Relaxed crystal structures

CuGeON (Pmc21), relaxed in r2SCAN+rVV10:
{"group": "Pmc2_1", "cell": {"a": 3.055, "b": 6.726, "c": 5.04}, "sites": [["Cu", "2a", 0, 0.0134, 0], ["Ge", "2b", 0.5, 0.3517, 0.3284], ["O", "2b", 0.5, 0.416, 0.669], ["N", "2a", 0, 0.207, 0.2659]]}

KLuGe2O6 (C2/c), relaxed in r2SCAN+rVV10:
{"group": "C2/c", "cell": {"a": 10.417, "b": 9.686, "c": 5.639, "beta": 104.19}, "sites": [["K", "4e", 0, 0.1838, 0.25], ["Lu", "4e", 0, 0.6061, 0.25], ["Ge", "8f", 0.216, 0.088, 0.7838], ["O", "8f", 0.1118, 0.4282, 0.134], ["O", "8f", 0.1506, 0.0163, 0.02], ["O", "8f", 0.1491, 0.2493, 0.7147]]}

ZnAl2GeN4 (I-42m), relaxed in r2SCAN+rVV10:
{"group": "I-42m", "cell": {"a": 4.454, "c": 8.71}, "sites": [["Zn", "2a", 0, 0, 0], ["Al", "4d", 0, 0.5, 0.25], ["Ge", "2b", 0, 0, 0.5], ["N", "8i", 0.2336, 0.2336, 0.3694]]}

ZnAl2GeN4 (Pmn21), relaxed in r2SCAN+rVV10:
{"group": "Pmn2_1", "cell": {"a": 6.307, "b": 5.393, "c": 5.089}, "sites": [["Al", "4b", 0.2504, 0.3329, 0], ["Zn", "2a", 0, 0.8329, 0.0001], ["Ge", "2a", 0, 0.1725, 0.5014], ["N", "2a", 0, 0.8407, 0.4031], ["N", "2a", 0, 0.1911, 0.8675], ["N", "4b", 0.2339, 0.3404, 0.3706]]}
